Relaxed structures: Pnnm InS(010) on Cmc21 Si2N2O(110)

6 cells of InS(010) on 4 of Si2N2O(110), with [201] along [001]; the film is strained by −1.0% and −4.0% in the plane and +1.6% along its normal. The learned potential PET-MAD placed the film on the substrate, for up to three pairs of terminations. DFT then relaxed up to 6 Å on each side of the interface, with the rest of the substrate held and the rest of the film rigid, and the same atoms of each slab alone.

The interface (60 In, 64 N, 32 O, 60 S and 64 Si atoms), relaxed in r2SCAN+rVV10:
280
Lattice="-9.6977 0 0 -4.8488 -10.4348 0 0 0 60.48" pbc="T T F"
N -8.97 -8.176 7.929
N -4.121 -8.176 7.929
N -8.97 -2.959 7.929
N -4.121 -2.959 7.929
Si -12.316 -7.814 8.345
Si -7.467 -7.814 8.345
Si -7.467 -2.596 8.345
Si -2.618 -2.596 8.345
O -11.732 -6.332 8.455
O -6.883 -6.332 8.455
O -6.883 -1.114 8.455
O -2.034 -1.114 8.455
N -11.366 -8.973 9.087
N -6.517 -8.973 9.087
N -11.366 -3.756 9.087
N -6.517 -3.756 9.087
Si -9.67 -8.752 9.328
Si -4.821 -8.752 9.328
Si -9.67 -3.534 9.328
Si -4.821 -3.534 9.328
Si -12.12 -10.428 9.608
Si -7.272 -10.428 9.608
Si -7.272 -5.211 9.608
Si -2.423 -5.211 9.608
N -13.802 -10.245 9.896
N -8.953 -10.245 9.896
N -8.953 -5.028 9.896
N -4.104 -5.028 9.896
O -9.477 -7.665 10.563
O -4.628 -7.665 10.563
O -9.477 -2.448 10.563
O -4.628 -2.448 10.563
Si -9.701 -6.121 11.014
Si -4.852 -6.121 11.014
Si -9.701 -0.904 11.014
Si -4.852 -0.904 11.014
N -11.379 -5.725 11.072
N -6.53 -5.725 11.072
N -6.53 -0.508 11.072
N -1.681 -0.508 11.072
N -8.95 -5.929 12.552
N -4.102 -5.929 12.552
Si -12.126 -5.556 12.616
Si -7.278 -5.556 12.616
N -8.95 -0.711 12.552
N -4.102 -0.711 12.552
Si -7.278 -0.338 12.616
Si -2.429 -0.338 12.616
O -11.867 -9.261 13.146
O -7.019 -9.261 13.146
O -7.019 -4.044 13.146
O -2.17 -4.044 13.146
N -11.373 -6.66 13.707
N -6.524 -6.66 13.707
N -6.524 -1.443 13.707
N -1.675 -1.443 13.707
Si -9.699 -6.429 14.023
Si -4.85 -6.429 14.023
Si -9.699 -1.212 14.023
Si -4.85 -1.212 14.023
Si -12.123 -8.107 14.261
Si -7.274 -8.107 14.261
Si -7.274 -2.889 14.261
Si -2.425 -2.889 14.261
N -8.948 -7.876 14.577
N -4.1 -7.876 14.577
N -8.948 -2.659 14.577
N -4.1 -2.659 14.577
O -9.443 -5.275 15.137
O -4.594 -5.275 15.137
O -9.443 -0.058 15.137
O -4.594 -0.058 15.137
Si -9.699 -8.98 15.672
Si -4.85 -8.98 15.672
N -11.373 -8.594 15.738
N -6.524 -8.594 15.738
Si -9.699 -3.763 15.672
Si -4.85 -3.763 15.672
N -6.524 -3.377 15.738
N -1.675 -3.377 15.738
N -13.797 -8.83 17.214
N -8.948 -8.83 17.214
N -8.948 -3.612 17.214
N -4.1 -3.612 17.214
Si -12.123 -8.444 17.279
Si -7.274 -8.444 17.279
Si -7.274 -3.227 17.279
Si -2.425 -3.227 17.279
O -11.867 -6.931 17.815
O -7.019 -6.931 17.815
O -7.019 -1.714 17.815
O -2.17 -1.714 17.815
N -11.373 -9.548 18.375
N -6.524 -9.548 18.375
N -11.373 -4.33 18.375
N -6.524 -4.33 18.375
Si -9.699 -9.317 18.691
Si -4.85 -9.317 18.691
Si -9.699 -4.1 18.691
Si -4.85 -4.1 18.691
Si -12.123 -5.777 18.929
Si -7.274 -5.777 18.929
Si -7.274 -0.56 18.929
Si -2.425 -0.56 18.929
N -8.949 -5.547 19.245
N -4.1 -5.547 19.245
N -8.948 -0.329 19.245
N -4.1 -0.329 19.245
O -9.443 -8.163 19.805
O -4.594 -8.163 19.805
O -9.443 -2.946 19.805
O -4.594 -2.946 19.805
Si -9.71 -1.436 20.314
Si -4.864 -1.429 20.319
Si -9.691 -6.653 20.352
Si -4.843 -6.653 20.36
N -11.372 -6.281 20.413
N -6.52 -6.271 20.424
N -1.683 -1.065 20.391
N -6.532 -1.036 20.403
N -8.966 -1.283 21.842
N -4.121 -1.226 21.845
N -8.936 -6.497 21.906
N -4.09 -6.501 21.923
Si -7.304 -0.851 21.934
Si -2.444 -0.856 21.916
Si -12.103 -6.114 21.966
Si -7.256 -6.113 21.981
O -11.962 -9.753 22.442
O -7.062 -9.744 22.35
O -2.142 -4.581 22.437
O -7.015 -4.582 22.478
N -1.71 -1.95 23.044
N -6.559 -1.945 23.038
N -11.354 -7.209 23.093
N -6.496 -7.213 23.12
Si -9.715 -1.798 23.29
Si -4.869 -1.758 23.286
Si -9.677 -6.969 23.393
Si -4.827 -6.934 23.43
Si -7.227 -8.721 23.613
Si -7.318 -3.423 23.595
Si -2.452 -3.445 23.573
Si -12.091 -8.673 23.665
N -4.149 -3.236 23.723
N -9.012 -3.253 23.848
N -8.9 -8.421 23.923
N -4.065 -8.376 24.039
O -9.256 -0.672 24.383
O -4.422 -0.667 24.445
O -9.425 -5.828 24.542
O -4.566 -5.741 24.544
Si -9.671 -9.59 24.875
Si -4.849 -9.635 24.883
Si -9.835 -4.297 24.939
Si -4.951 -4.185 24.882
N -6.508 -9.464 24.986
N -11.308 -9.323 25.04
N -6.59 -3.855 25.049
N -11.471 -3.913 25.053
S -12.093 -6.783 26.684
S -6.733 -6.43 26.672
In -1.996 -0.541 26.692
S -4.417 -3.281 26.791
S -14.048 -9.861 26.993
S -8.97 -9.558 26.966
S -9.419 -3.962 27.039
In -11.565 -9.228 27.193
In -6.905 -3.827 27.208
In -2.238 -4.365 27.251
In -4.616 -7.34 27.503
In -8.338 -7.397 28.21
In -3.536 -4.344 29.907
In -7.43 -2.659 29.856
In -1.966 -1.012 29.875
In -11.18 -9.565 29.98
In -5.149 -7.765 30.074
In -9.622 -5.909 30.054
S -7.476 -8.955 30.213
S -9.976 -3.458 30.342
S -4.388 -1.836 30.286
S -8.602 -0.245 30.347
S -11.82 -7.057 30.399
S -5.982 -5.305 30.376
S -10.492 -9.666 32.458
S -4.835 -7.927 32.458
S -8.876 -6.188 32.458
S -3.219 -4.449 32.458
S -7.259 -2.71 32.458
S -1.602 -0.971 32.458
In -13.847 -10.36 32.83
In -8.19 -8.621 32.83
In -12.231 -6.881 32.83
In -6.574 -5.142 32.83
In -10.615 -3.403 32.83
In -4.958 -1.664 32.83
In -7.278 -9.047 35.42
In -11.319 -7.308 35.42
In -5.662 -5.569 35.42
In -9.702 -3.83 35.42
In -4.045 -2.091 35.42
In -8.086 -0.352 35.42
S -10.634 -9.739 35.79
S -4.977 -8 35.79
S -9.018 -6.261 35.79
S -3.361 -4.522 35.79
S -7.402 -2.783 35.79
S -1.745 -1.044 35.79
S -7.805 -8.869 37.891
S -11.845 -7.13 37.891
S -6.188 -5.391 37.891
S -10.229 -3.652 37.891
S -4.572 -1.913 37.891
S -8.613 -0.174 37.891
In -10.107 -9.917 38.261
In -4.45 -8.178 38.261
In -8.49 -6.439 38.261
In -2.833 -4.7 38.261
In -6.874 -2.961 38.261
In -1.217 -1.221 38.261
In -11.018 -9.491 40.851
In -5.361 -7.752 40.851
In -9.402 -6.013 40.851
In -3.745 -4.274 40.851
In -7.785 -2.535 40.851
In -2.128 -0.796 40.851
S -7.663 -8.797 41.222
S -11.704 -7.058 41.222
S -6.046 -5.319 41.222
S -10.087 -3.579 41.222
S -4.43 -1.84 41.222
S -8.471 -0.101 41.222
S -10.492 -9.666 43.324
S -4.835 -7.927 43.324
S -8.876 -6.188 43.324
S -3.219 -4.449 43.324
S -7.259 -2.71 43.324
S -1.602 -0.971 43.324
In -13.847 -10.36 43.696
In -8.19 -8.621 43.696
In -12.231 -6.881 43.696
In -6.574 -5.142 43.696
In -10.615 -3.403 43.696
In -4.958 -1.664 43.696
In -7.278 -9.047 46.286
In -11.319 -7.308 46.286
In -5.662 -5.569 46.286
In -9.702 -3.83 46.286
In -4.045 -2.091 46.286
In -8.086 -0.352 46.286
S -10.634 -9.739 46.656
S -4.977 -8 46.656
S -9.018 -6.261 46.656
S -3.361 -4.522 46.656
S -7.402 -2.783 46.656
S -1.745 -1.044 46.656
S -7.806 -8.863 48.772
S -11.847 -7.124 48.772
S -6.19 -5.384 48.772
S -10.23 -3.645 48.772
S -4.573 -1.906 48.772
S -8.614 -0.167 48.772
In -10.101 -9.913 49.12
In -4.444 -8.174 49.12
In -8.484 -6.435 49.12
In -2.827 -4.696 49.12
In -6.868 -2.957 49.12
In -1.211 -1.218 49.12
In -11.275 -9.401 51.573
In -5.619 -7.662 51.573
In -9.659 -5.923 51.573
In -4.002 -4.184 51.573
In -8.043 -2.445 51.573
In -2.386 -0.705 51.573
S -7.471 -8.91 52.54
S -11.512 -7.171 52.54
S -5.855 -5.432 52.54
S -9.895 -3.693 52.54
S -4.238 -1.954 52.54
S -8.279 -0.214 52.54

The strained slab of Pnnm InS(010) alone (60 In and 60 S atoms), relaxed in r2SCAN+rVV10:
120
Lattice="-9.6977 0 0 -4.8488 -10.4348 0 0 0 40.32" pbc="T T F"
S -8.13 -8.211 7.09
S -6.525 -4.727 7.077
S -4.9 -1.254 7.087
S -12.179 -7.925 7.416
S -10.567 -4.446 7.415
S -8.95 -0.968 7.414
In -9.966 -9.46 8.026
In -8.353 -5.98 8.023
In -6.737 -2.502 8.023
In -13.864 -9.259 8.671
In -12.248 -5.782 8.673
In -10.633 -2.303 8.671
In -10.772 -9.623 10.68
In -5.401 -7.851 10.711
In -9.155 -6.144 10.679
In -3.785 -4.372 10.712
In -7.539 -2.666 10.679
In -2.168 -0.894 10.712
S -7.669 -8.908 11.06
S -11.544 -7.166 11.082
S -6.053 -5.431 11.06
S -9.928 -3.688 11.082
S -4.437 -1.952 11.06
S -8.312 -0.209 11.082
S -10.447 -9.748 13.184
S -4.79 -8.009 13.184
S -8.83 -6.27 13.184
S -3.173 -4.531 13.184
S -7.214 -2.792 13.184
S -1.557 -1.053 13.184
In -8.145 -8.703 13.556
In -12.186 -6.964 13.556
In -6.529 -5.224 13.556
In -10.569 -3.485 13.556
In -4.912 -1.746 13.556
In -8.953 -0.007 13.556
In -7.232 -9.129 16.146
In -11.273 -7.39 16.146
In -5.616 -5.651 16.146
In -9.657 -3.912 16.146
In -4 -2.173 16.146
In -8.041 -0.434 16.146
S -10.589 -9.822 16.516
S -4.932 -8.082 16.516
S -8.973 -6.343 16.516
S -3.316 -4.604 16.516
S -7.356 -2.865 16.516
S -1.699 -1.126 16.516
S -7.759 -8.951 18.617
S -11.8 -7.212 18.617
S -6.143 -5.473 18.617
S -10.184 -3.734 18.617
S -4.527 -1.995 18.617
S -8.567 -0.256 18.617
In -10.061 -9.999 18.987
In -4.404 -8.26 18.987
In -8.445 -6.521 18.987
In -2.788 -4.782 18.987
In -6.829 -3.043 18.987
In -1.172 -1.303 18.987
In -10.973 -9.573 21.577
In -5.316 -7.834 21.577
In -9.356 -6.095 21.577
In -3.699 -4.356 21.577
In -7.74 -2.617 21.577
In -2.083 -0.878 21.577
S -7.617 -8.879 21.948
S -11.658 -7.14 21.948
S -6.001 -5.401 21.948
S -10.042 -3.661 21.948
S -4.385 -1.922 21.948
S -8.425 -0.183 21.948
S -10.447 -9.748 24.05
S -4.79 -8.009 24.05
S -8.83 -6.27 24.05
S -3.173 -4.531 24.05
S -7.214 -2.792 24.05
S -1.557 -1.053 24.05
In -8.145 -8.703 24.422
In -12.186 -6.964 24.422
In -6.529 -5.224 24.422
In -10.569 -3.485 24.422
In -4.912 -1.746 24.422
In -8.953 -0.007 24.422
In -7.232 -9.129 27.012
In -11.273 -7.39 27.012
In -5.616 -5.651 27.012
In -9.657 -3.912 27.012
In -4 -2.173 27.012
In -8.041 -0.434 27.012
S -10.589 -9.822 27.382
S -4.932 -8.082 27.382
S -8.973 -6.343 27.382
S -3.316 -4.604 27.382
S -7.356 -2.865 27.382
S -1.699 -1.126 27.382
S -7.76 -8.945 29.497
S -11.801 -7.206 29.497
S -6.144 -5.466 29.497
S -10.185 -3.727 29.497
S -4.528 -1.988 29.497
S -8.568 -0.249 29.497
In -10.055 -9.995 29.846
In -4.398 -8.256 29.846
In -8.439 -6.517 29.846
In -2.782 -4.778 29.846
In -6.823 -3.039 29.846
In -1.166 -1.3 29.846
In -11.23 -9.483 32.299
In -5.573 -7.744 32.299
In -9.614 -6.005 32.299
In -3.957 -4.266 32.299
In -7.997 -2.527 32.299
In -2.34 -0.787 32.299
S -7.425 -8.992 33.265
S -11.466 -7.253 33.265
S -5.809 -5.514 33.265
S -9.85 -3.775 33.265
S -4.193 -2.036 33.265
S -8.234 -0.297 33.265
